Relaxed structures from a DFT study of a Ga dangling bond (backed by two As and one O) near the interface of Al2O3 on Ga-terminated GaAs(001)

They can include metastable forms and reference structures, such as a clean host or a free molecule. Learned potentials proposed many of the starting structures, and made any amorphous part.

A reaction's end (Al56As48Ga56H3O95, charge -1), relaxed in r2SCAN:
258
Lattice="11.3358 0 0 0 11.3358 0 -0.0466 0.1965 31.2178" pbc="T T T"
Ga 8.672 8.7 0.158
Ga 2.579 8.819 0.231
Ga 8.163 2.751 0.262
O 1.707 4.074 0.263
Ga 5.796 5.518 0.313
Ga 0.141 11.254 0.308
Ga 5.271 0.474 0.496
Ga 2.859 2.906 0.99
As 9.821 4.296 1.379
As 1.262 7.154 1.472
As 7.07 7.271 1.488
As 4.106 10.055 1.706
As 9.902 10.061 1.736
As 1.339 1.329 1.92
As 6.968 1.466 1.88
As 4.371 4.451 1.945
Ga 8.467 5.744 2.914
Ga 11.225 2.969 2.988
Ga 2.699 5.848 3.036
Ga 5.617 8.609 3.004
Ga 11.301 8.537 3.051
Ga 8.456 0.048 3.196
Ga 5.703 2.976 3.326
Ga 2.791 11.346 3.299
As 1.335 4.351 4.447
As 9.857 7.126 4.445
As 9.854 1.565 4.507
As 4.17 7.23 4.463
As 7.007 9.961 4.531
As 4.21 1.512 4.611
As 7.142 4.438 4.567
As 1.329 9.923 4.585
Ga 11.268 0.102 5.914
Ga 2.745 2.95 5.938
Ga 5.6 5.807 5.897
Ga 11.277 5.751 5.905
Ga 8.452 8.537 5.911
Ga 5.633 0.081 5.984
Ga 8.482 2.956 5.975
Ga 2.793 8.578 5.98
As 4.199 4.369 7.32
As 9.861 9.999 7.316
As 1.348 1.503 7.352
As 7.052 1.526 7.363
As 9.892 4.354 7.379
As 1.359 7.157 7.355
As 7.017 7.174 7.361
As 4.2 10.008 7.382
Ga 2.775 0.091 8.786
Ga 8.47 0.084 8.754
Ga 5.606 2.944 8.76
Ga 11.277 2.914 8.788
Ga 8.439 5.75 8.78
Ga 2.793 5.764 8.767
Ga 5.621 8.6 8.796
Ga 11.287 8.606 8.766
As 4.207 1.512 10.173
As 9.865 1.482 10.202
As 1.375 4.339 10.152
As 7.025 4.337 10.208
As 4.189 7.19 10.2
As 9.851 7.192 10.169
As 1.368 10.007 10.218
As 7.059 10.026 10.172
Ga 11.299 5.772 11.547
Ga 5.649 0.1 11.589
Ga 2.767 2.921 11.569
Ga 8.416 2.868 11.627
Ga 5.618 5.791 11.62
Ga 8.449 8.608 11.613
Ga 11.295 0.097 11.653
Ga 2.787 8.592 11.672
As 9.899 4.32 12.92
As 1.396 1.536 13.037
As 4.159 4.348 12.953
As 1.338 7.131 13.037
As 7 7.252 13.039
As 4.271 10.037 13.02
As 7.002 1.471 13.098
As 9.883 9.983 13.051
Ga 8.475 5.744 14.26
Ga 2.9 0.154 14.422
Ga 5.493 2.951 14.419
Ga 11.305 2.997 14.427
Ga 2.79 5.713 14.446
Ga -0.018 8.587 14.494
Ga 8.442 11.331 14.503
Ga 5.574 8.63 14.587
As 6.98 4.442 15.614
As 9.902 1.51 15.778
As 9.848 7.037 15.806
As 1.597 9.962 15.765
As 4.024 7.22 15.868
As 4.134 1.613 15.979
As 1.383 4.318 15.951
As 7.097 9.974 16.082
Ga 8.256 2.889 16.899
Ga 0.233 0.185 16.951
Ga 5.623 5.877 17.073
Ga 5.817 0.395 17.288
Ga 0.165 5.971 17.321
Ga 8.246 8.049 17.329
Ga 2.399 2.67 17.576
Ga 2.672 8.569 17.692
O 7.108 1.708 17.855
O 6.685 7.232 17.926
O 0.929 7.671 17.887
H 4.978 4.919 18.118
O 1.295 1.214 18.171
O 8.675 3.75 18.44
O 11.164 10.414 18.403
O 4.297 8.348 18.681
O 4.774 11.129 18.705
O 9.475 8.04 18.821
Al 11.147 8.712 18.793
H 4.832 2.303 18.884
O 11.24 5.088 18.919
O 2.737 3.774 19.029
O 2.291 9.957 19.211
Al 7.468 2.427 19.513
Al 1.104 11.285 19.548
Al 5.906 7.685 19.564
Al 9.966 3.903 19.69
Al 4.002 9.728 19.809
Al 5.077 0.918 20.037
Al 4.337 3.616 20.043
O 6.345 3.776 20.129
Al 1.374 4.732 20.102
O 6.813 0.786 20.311
O 9.085 2.31 20.28
O 1.93 6.567 20.269
O 7.455 6.97 20.342
O 0.294 3.166 20.359
O 5.155 6.242 20.393
O 6.052 9.312 20.462
Al 8.964 7.731 20.561
O -0.023 8.594 20.581
O 10.873 11.294 20.747
Al 7.074 5.301 20.786
O 8.998 4.929 20.868
O 1.832 0.854 21.016
Al 3.548 6.657 21.003
O 4.33 2.172 21.11
O 8.731 9.41 21.089
O 3.201 4.638 21.207
O 3.755 8.454 21.21
Al 7.282 10.545 21.184
O 4.242 10.979 21.185
Al 9.713 1.145 21.33
Al 0.631 7.077 21.396
O 0.312 5.309 21.635
Al 10.396 9.823 21.585
Al 0.883 2.202 21.662
Al 3.332 1.029 21.942
O 9.903 7.166 22.063
O 8.533 0.274 22.207
Al 4.979 9.297 22.246
Al 9.969 5.281 22.366
O 10.749 1.831 22.616
O 6.782 5.257 22.551
O 2.126 2.742 22.823
O 6.445 10.35 22.848
O 3.55 6.502 22.9
Al 3.025 4.443 22.974
O 1.065 7.692 23.016
O 6.009 7.897 23.038
O 6.687 2.11 23.278
O 9.021 3.861 23.323
Al 5.395 6.197 23.298
O 10.757 9.708 23.319
Al 7.225 3.812 23.487
O 3.968 0.775 23.564
O 4.659 4.334 23.609
Al 7.643 0.367 23.746
O 3.701 9.385 23.661
Al 10.656 7.623 23.809
Al 2.677 7.867 23.756
Al 9.837 2.46 23.997
O 10.633 5.828 24.015
Al 7.112 8.887 24.066
O 1.477 0.703 24.291
Al 5.33 1.632 24.264
O 2.068 4.439 24.535
Al 0.362 10.692 24.483
Al 1.54 2.586 24.606
O 8.235 10.202 24.553
Al 3.065 10.857 24.556
O 8.76 7.817 24.683
O 8.759 1.399 24.849
O 11.158 3.09 24.959
O 5.285 6.282 25.063
O 1.723 9.737 25.102
O 6.408 0.505 25.226
O 6.812 4.207 25.153
Al 4.999 4.45 25.385
Al 10.863 4.809 25.384
O 4.681 2.641 25.529
O 2.328 7.185 25.455
Al 9.461 9.387 25.492
O 11.008 8.164 25.57
O 6.108 8.961 25.626
O 10.574 10.788 25.825
Al 2.255 5.458 25.985
O 3.972 11.373 26.032
Al 1.327 8.449 26.235
O 9.392 5.127 26.335
Al 5.846 7.331 26.324
Al 7.784 1.166 26.414
O 2.033 2.314 26.381
Al 5.65 10.522 26.387
Al 8.962 7.101 26.485
Al 3.707 1.735 26.622
Al 7.598 4.572 26.694
O 3.758 4.865 26.651
O 0.634 5.237 26.72
O 7.337 6.503 26.807
O 7.929 2.791 27.053
O 8.867 8.916 27.098
O 4.612 7.222 27.582
Al 10.532 11.086 27.551
O 6.673 11.507 27.63
O 9.071 0.687 27.818
Al 0.868 2.295 27.769
O 6.069 4.526 27.813
O 2.094 8.989 27.772
O 4.864 9.818 27.886
O 0.7 0.549 28.015
O 10.685 3.162 27.992
O 9.947 6.917 27.988
Al 10.414 5.176 28.087
O 4.361 1.699 28.24
Al 4.529 5.525 28.257
Al 9.024 2.662 28.437
Al 3.761 8.528 28.403
O 11.01 9.697 28.506
O 8.661 4.517 28.78
Al 9.656 8.546 28.752
Al 4.851 11.324 28.766
Al 1.43 10.347 28.903
O 1.853 2.823 29.134
O 3.103 5.32 29.182
Al 7.702 11.464 29.22
Al 6.981 4.877 29.292
O 3.032 11.286 29.285
Al 3.14 1.713 29.542
O 0.13 5.359 29.567
O 5.731 6.073 29.726
O 8.429 9.846 29.717
Al 1.728 4.56 29.803
O 8.296 1.854 29.89
O 3.527 8.448 30.085
O 6.018 11.46 30.096
H 10.785 0.963 30.398
O 9.788 7.723 30.465
O 1.182 10.141 30.696
O 6.9 4.227 30.925
O 3.933 1.965 31.073
Ga 10.868 6.259 31.124

A reaction's end (Al56As48Ga56H3O95, charge -1), relaxed in r2SCAN:
258
Lattice="11.3358 0 0 0 11.3358 0 -0.0466 0.1965 31.2178" pbc="T T T"
Ga 8.676 8.69 0.17
Ga 2.592 8.82 0.243
Ga 8.172 2.746 0.286
O 1.717 4.066 0.264
Ga 5.802 5.515 0.336
Ga 0.146 11.253 0.312
Ga 5.279 0.474 0.505
Ga 2.87 2.9 0.991
As 9.825 4.299 1.388
As 1.269 7.158 1.477
As 7.071 7.274 1.494
As 4.11 10.062 1.712
As 9.9 10.066 1.735
As 1.341 1.332 1.917
As 6.967 1.467 1.892
As 4.369 4.451 1.952
Ga 8.467 5.748 2.919
Ga 11.229 2.972 2.989
Ga 2.698 5.851 3.039
Ga 11.3 8.544 3.049
Ga 5.617 8.616 3.008
Ga 8.457 0.049 3.199
Ga 5.7 2.981 3.333
Ga 2.788 11.352 3.301
As 1.329 4.36 4.444
As 9.851 7.138 4.439
As 9.849 1.575 4.499
As 4.165 7.24 4.455
As 7.002 9.971 4.529
As 4.2 1.522 4.607
As 7.136 4.448 4.563
As 1.321 9.933 4.58
Ga 11.258 0.114 5.906
Ga 2.736 2.962 5.934
Ga 5.592 5.82 5.888
Ga 11.268 5.763 5.898
Ga 8.445 8.549 5.907
Ga 5.624 0.094 5.977
Ga 8.475 2.965 5.968
Ga 2.784 8.587 5.97
As 1.331 1.519 7.338
As 7.037 1.543 7.349
As 4.187 4.388 7.305
As 1.345 7.172 7.34
As 7.002 7.191 7.347
As 9.847 10.017 7.304
As 9.878 4.371 7.364
As 4.185 10.024 7.363
Ga 8.451 0.101 8.74
Ga 5.591 2.966 8.744
Ga 11.274 8.625 8.749
Ga 2.758 0.105 8.764
Ga 11.26 2.933 8.772
Ga 2.777 5.781 8.751
Ga 8.422 5.768 8.762
Ga 5.603 8.621 8.778
As 4.182 1.532 10.14
As 1.356 4.36 10.13
As 9.835 7.213 10.142
As 9.839 1.51 10.178
As 7.004 4.364 10.187
As 4.164 7.22 10.175
As 1.349 10.03 10.197
As 7.035 10.046 10.154
Ga 2.742 2.933 11.538
Ga 11.276 5.794 11.524
Ga 5.622 0.131 11.561
Ga 11.267 0.124 11.62
Ga 8.397 2.902 11.608
Ga 5.591 5.824 11.59
Ga 8.426 8.621 11.583
Ga 2.765 8.617 11.653
As 4.132 4.367 12.899
As 9.875 4.357 12.902
As 1.348 1.57 13.01
As 1.305 7.16 13.015
As 6.991 7.261 13.007
As 9.85 10.016 13.007
As 4.244 10.071 12.991
As 6.965 1.518 13.06
Ga 8.415 5.728 14.27
Ga 2.855 0.186 14.372
Ga 5.494 3.034 14.392
Ga 11.262 3.034 14.413
Ga 2.755 5.711 14.392
Ga 8.413 11.385 14.44
Ga 11.258 8.611 14.457
Ga 5.591 8.667 14.531
As 6.894 4.525 15.676
As 4.167 7.093 15.743
As 1.531 10.001 15.716
As 9.845 1.558 15.754
As 9.767 7.095 15.78
As 4.06 1.693 15.89
As 1.316 4.384 15.954
As 7.1 10.028 16.014
Ga 0.152 0.214 16.921
Ga 8.157 2.922 16.877
Ga 5.758 0.437 17.12
Ga 2.707 8.317 17.214
Ga 0.054 6.061 17.302
Ga 8.293 8.184 17.387
Ga 5.5 5.831 17.506
Ga 2.303 2.722 17.562
O 0.956 7.68 17.844
O 6.98 1.748 17.864
O 6.676 7.503 18.022
O 1.227 1.26 18.148
H 4.991 3.737 18.143
H 4.853 2.955 18.235
O 10.975 10.553 18.385
O 8.6 3.707 18.466
O 4.669 11.249 18.481
O 3.87 8.46 18.603
O 9.607 8.149 18.783
O 11.136 5.115 18.899
Al 0.069 8.882 18.854
O 2.681 3.772 19.101
Al 7.449 2.364 19.511
O 1.717 9.894 19.546
Al 0.882 11.454 19.576
Al 9.904 3.84 19.676
Al 6.212 7.702 19.736
Al 3.362 9.456 19.921
Al 5.153 0.447 20.005
Al 1.233 4.705 19.988
Al 4.38 3.637 20.053
O 6.328 3.718 20.171
O 6.853 0.622 20.308
O 9.057 2.217 20.257
O 0.222 3.121 20.277
O 1.945 6.422 20.339
O 7.7 6.897 20.363
O 5.307 6.343 20.467
Al 9.211 7.738 20.525
O 4.357 1.946 20.64
O 11.198 8.443 20.639
O 6.138 9.269 20.588
Al 7.159 5.251 20.818
O 10.83 11.275 20.815
O 9.007 4.78 20.938
O 1.767 0.962 20.991
Al 3.615 6.513 21.013
O 4.079 10.787 21.083
O 8.789 9.343 21.198
O 3.529 4.612 21.277
O 3.686 8.313 21.255
Al 7.379 10.473 21.278
Al 9.699 1.143 21.385
Al 0.626 6.954 21.467
Al 0.871 2.316 21.675
O 0.328 5.167 21.664
Al 10.441 9.79 21.654
Al 3.339 1.019 21.761
O 9.957 7.039 22.126
Al 5.001 9.227 22.194
O 8.545 0.258 22.272
Al 9.976 5.19 22.423
O 10.749 1.89 22.622
O 6.827 5.23 22.576
O 2.167 2.81 22.788
O 3.575 6.428 22.947
O 6.436 10.331 22.886
Al 3.116 4.457 23.018
O 1.089 7.629 23.045
O 6.021 7.862 23.051
O 6.695 2.087 23.291
Al 5.443 6.156 23.333
O 4 0.787 23.399
O 9.02 3.834 23.406
O 10.808 9.705 23.365
Al 7.223 3.786 23.535
O 3.72 9.36 23.608
O 4.741 4.294 23.664
Al 7.654 0.35 23.798
Al 2.71 7.829 23.756
Al 10.678 7.534 23.859
Al 9.856 2.441 24.054
O 10.699 5.748 24.061
Al 7.11 8.875 24.076
O 1.524 0.708 24.254
Al 5.323 1.597 24.254
Al 0.412 10.696 24.509
Al 3.099 10.857 24.46
Al 1.589 2.591 24.604
O 2.138 4.416 24.572
O 8.256 10.165 24.564
O 8.821 7.777 24.702
O 8.779 1.37 24.891
O 11.201 3.054 24.991
O 5.322 6.258 25.095
O 1.778 9.739 25.091
O 6.426 0.492 25.237
O 6.844 4.179 25.206
Al 5.04 4.42 25.444
Al 10.898 4.762 25.448
O 4.681 2.608 25.524
O 2.373 7.173 25.471
Al 9.511 9.366 25.487
O 11.06 8.144 25.586
O 6.124 8.942 25.638
O 10.613 10.778 25.84
O 4.006 11.372 25.932
Al 2.293 5.446 26.018
Al 1.376 8.451 26.23
Al 5.875 7.315 26.35
O 2.049 2.283 26.383
O 9.423 5.104 26.376
Al 5.662 10.511 26.383
Al 7.798 1.15 26.452
Al 8.988 7.094 26.51
Al 3.714 1.696 26.613
Al 7.632 4.557 26.741
O 3.791 4.847 26.689
O 0.679 5.206 26.757
O 7.367 6.494 26.836
O 7.946 2.773 27.089
O 8.906 8.909 27.099
O 4.637 7.22 27.602
Al 10.549 11.073 27.568
O 6.693 11.481 27.637
O 9.089 0.672 27.841
Al 0.884 2.288 27.774
O 6.087 4.516 27.838
O 2.107 8.987 27.779
O 4.843 9.828 27.862
O 0.717 0.542 28.027
O 10.698 3.15 28.014
O 9.966 6.909 28.011
Al 10.419 5.167 28.125
O 4.372 1.662 28.226
Al 4.547 5.527 28.289
Al 3.767 8.523 28.408
Al 9.043 2.642 28.469
O 11.026 9.691 28.53
O 8.67 4.507 28.801
Al 9.675 8.54 28.771
Al 4.858 11.303 28.787
Al 1.441 10.34 28.921
O 1.881 2.829 29.125
O 3.103 5.349 29.192
Al 7.715 11.447 29.237
Al 6.991 4.869 29.32
O 3.042 11.28 29.302
Al 3.156 1.709 29.54
O 0.137 5.352 29.589
O 5.739 6.064 29.745
O 8.437 9.828 29.72
Al 1.741 4.563 29.808
O 8.305 1.839 29.913
O 3.548 8.468 30.09
O 6.03 11.442 30.106
H 10.798 0.955 30.39
O 9.798 7.717 30.48
O 1.192 10.137 30.71
O 6.907 4.221 30.948
O 3.954 1.97 31.064
Ga 10.88 6.257 31.146

A reaction's end (Al56As48Ga56H3O95, charge -1), relaxed in HSE06:
258
Lattice="11.3358 0 0 0 11.3358 0 -0.0466 0.1965 31.2178" pbc="T T T"
Ga 8.675 8.7 0.143
Ga 8.165 2.753 0.247
O 1.713 4.074 0.242
Ga 2.575 8.824 0.219
Ga 5.805 5.514 0.305
Ga 0.143 11.255 0.305
Ga 5.266 0.475 0.481
Ga 2.858 2.906 0.974
As 9.82 4.298 1.375
As 1.258 7.155 1.464
As 7.075 7.272 1.481
As 4.105 10.055 1.7
As 9.901 10.058 1.733
As 1.339 1.332 1.921
As 6.965 1.47 1.869
As 4.373 4.451 1.938
Ga 8.468 5.746 2.909
Ga 11.223 2.973 2.984
Ga 2.697 5.85 3.026
Ga 11.3 8.534 3.048
Ga 5.617 8.609 2.997
Ga 8.454 0.049 3.187
Ga 5.702 2.976 3.323
Ga 2.793 11.347 3.298
As 1.335 4.353 4.443
As 9.855 7.126 4.444
As 9.852 1.567 4.501
As 4.169 7.23 4.456
As 7.006 9.962 4.526
As 4.211 1.513 4.61
As 7.142 4.44 4.562
As 1.328 9.923 4.582
Ga 11.266 0.104 5.91
Ga 2.743 2.952 5.936
Ga 5.598 5.808 5.892
Ga 11.278 5.752 5.904
Ga 8.451 8.539 5.909
Ga 5.634 0.081 5.983
Ga 8.481 2.956 5.973
Ga 2.794 8.578 5.978
As 4.199 4.37 7.319
As 9.86 10 7.314
As 1.347 1.504 7.351
As 7.052 1.527 7.364
As 9.891 4.355 7.378
As 1.359 7.158 7.356
As 7.015 7.175 7.359
As 4.2 10.008 7.382
Ga 2.774 0.092 8.787
Ga 8.471 0.085 8.756
Ga 5.606 2.946 8.761
Ga 11.276 2.915 8.789
Ga 2.794 5.766 8.769
Ga 8.438 5.751 8.78
Ga 5.62 8.6 8.798
Ga 11.287 8.608 8.766
As 4.206 1.514 10.175
As 9.865 1.484 10.207
As 1.376 4.34 10.155
As 7.024 4.338 10.211
As 4.189 7.191 10.204
As 9.85 7.194 10.171
As 1.368 10.008 10.22
As 7.058 10.027 10.176
Ga 11.299 5.775 11.55
Ga 5.648 0.103 11.593
Ga 2.767 2.922 11.575
Ga 8.414 2.87 11.631
Ga 5.619 5.793 11.626
Ga 8.448 8.608 11.617
Ga 11.297 0.099 11.657
Ga 2.786 8.593 11.676
As 9.899 4.321 12.924
As 1.396 1.536 13.046
As 4.159 4.35 12.961
As 1.338 7.131 13.043
As 7 7.254 13.047
As 4.27 10.039 13.024
As 7 1.475 13.106
As 9.884 9.983 13.054
Ga 8.476 5.745 14.268
Ga 2.901 0.154 14.433
Ga 5.492 2.953 14.431
Ga 11.307 3.001 14.433
Ga 2.792 5.716 14.456
Ga -0.019 8.587 14.501
Ga 8.442 11.332 14.504
Ga 5.572 8.634 14.593
As 6.981 4.446 15.628
As 9.903 1.51 15.781
As 9.849 7.041 15.815
As 1.596 9.957 15.776
As 4.02 7.231 15.878
As 4.133 1.614 15.992
As 1.385 4.318 15.961
As 7.096 9.979 16.082
Ga 8.255 2.884 16.914
Ga 0.234 0.187 16.962
Ga 5.622 5.889 17.086
Ga 5.82 0.398 17.303
Ga 0.165 5.973 17.332
Ga 8.241 8.058 17.335
Ga 2.401 2.669 17.591
Ga 2.667 8.576 17.712
O 7.111 1.704 17.868
O 6.68 7.248 17.934
O 0.926 7.673 17.899
H 4.977 4.923 18.132
O 1.299 1.21 18.177
O 11.169 10.416 18.414
O 8.674 3.736 18.457
O 4.294 8.349 18.692
O 4.784 11.126 18.717
O 9.47 8.052 18.823
Al 11.143 8.715 18.799
H 4.839 2.301 18.882
O 11.238 5.078 18.921
O 2.737 3.773 19.042
O 2.296 9.957 19.217
Al 7.47 2.431 19.522
Al 5.903 7.688 19.575
Al 1.108 11.281 19.554
Al 9.962 3.902 19.706
Al 4.007 9.726 19.82
Al 5.084 0.911 20.047
Al 4.336 3.611 20.05
O 6.34 3.776 20.135
Al 1.364 4.729 20.107
O 6.817 0.782 20.321
O 9.084 2.308 20.295
O 1.935 6.556 20.282
O 7.457 6.971 20.343
O 0.292 3.167 20.37
O 5.163 6.243 20.404
O 6.051 9.311 20.479
Al 8.962 7.735 20.564
O -0.028 8.588 20.583
Al 7.059 5.306 20.792
O 10.875 11.288 20.758
O 8.99 4.933 20.874
O 1.83 0.851 21.02
Al 3.554 6.648 21.013
O 4.328 2.165 21.107
O 8.731 9.413 21.088
O 3.216 4.636 21.218
O 3.76 8.446 21.218
Al 7.281 10.544 21.196
O 4.242 10.977 21.191
Al 9.712 1.138 21.336
Al 0.631 7.074 21.397
O 0.298 5.314 21.627
Al 10.394 9.816 21.589
Al 0.88 2.196 21.666
Al 3.331 1.027 21.942
O 9.899 7.173 22.064
O 8.533 0.269 22.213
Al 4.986 9.287 22.25
Al 9.962 5.289 22.364
O 10.746 1.829 22.618
O 6.777 5.255 22.556
O 2.126 2.737 22.822
O 3.556 6.501 22.908
O 6.449 10.344 22.857
Al 3.036 4.434 22.98
O 1.068 7.692 23.011
O 6.014 7.896 23.052
O 6.688 2.111 23.29
O 9.018 3.864 23.327
Al 5.397 6.196 23.31
O 10.756 9.7 23.322
Al 7.223 3.814 23.494
O 3.969 0.779 23.563
O 4.664 4.339 23.622
Al 2.679 7.869 23.75
O 3.703 9.384 23.658
Al 7.647 0.365 23.752
Al 10.662 7.626 23.805
Al 9.832 2.462 23.994
O 10.631 5.832 24.008
Al 7.112 8.89 24.076
O 1.478 0.693 24.281
Al 5.332 1.629 24.27
O 2.067 4.431 24.529
Al 0.366 10.682 24.481
Al 3.069 10.856 24.546
Al 1.535 2.58 24.599
O 8.236 10.2 24.561
O 8.765 7.819 24.689
O 8.761 1.397 24.848
O 11.157 3.09 24.95
O 5.295 6.281 25.072
O 1.731 9.733 25.091
O 6.412 0.503 25.227
O 6.818 4.209 25.159
Al 5.008 4.452 25.396
Al 10.865 4.808 25.372
O 2.325 7.183 25.447
O 4.682 2.641 25.53
Al 9.47 9.382 25.487
O 11.015 8.166 25.562
O 6.114 8.96 25.635
O 10.58 10.782 25.823
Al 2.254 5.455 25.972
O 3.978 11.373 26.02
Al 1.332 8.449 26.224
O 9.398 5.129 26.328
Al 5.855 7.329 26.33
Al 7.785 1.162 26.41
O 2.028 2.302 26.373
Al 5.653 10.522 26.384
Al 8.967 7.103 26.482
Al 3.704 1.73 26.611
O 3.755 4.871 26.642
Al 7.606 4.573 26.699
O 0.634 5.232 26.705
O 7.346 6.504 26.814
O 7.926 2.786 27.047
O 8.882 8.914 27.096
Al 10.527 11.078 27.547
O 4.615 7.229 27.582
O 6.673 11.506 27.624
O 9.068 0.683 27.809
Al 0.862 2.29 27.76
O 6.06 4.53 27.799
O 2.092 8.992 27.76
O 4.862 9.823 27.879
O 0.69 0.547 28.013
O 10.681 3.161 27.984
O 9.954 6.915 27.978
Al 10.416 5.173 28.067
O 4.355 1.696 28.229
Al 4.52 5.531 28.248
Al 9.021 2.662 28.424
Al 3.757 8.535 28.393
O 11.013 9.695 28.506
O 8.646 4.517 28.75
Al 9.665 8.541 28.744
Al 4.851 11.328 28.754
Al 1.429 10.348 28.895
O 1.852 2.819 29.119
O 3.09 5.322 29.16
Al 7.702 11.464 29.208
Al 6.97 4.877 29.274
O 3.031 11.287 29.269
Al 3.135 1.709 29.527
O 0.122 5.351 29.556
O 5.719 6.06 29.72
O 8.428 9.849 29.712
Al 1.725 4.558 29.785
O 8.303 1.856 29.879
O 3.516 8.455 30.07
O 6.016 11.465 30.084
H 10.779 0.973 30.401
O 9.788 7.722 30.453
O 1.187 10.151 30.688
O 6.913 4.237 30.91
O 3.922 1.958 31.059
Ga 10.869 6.256 31.11
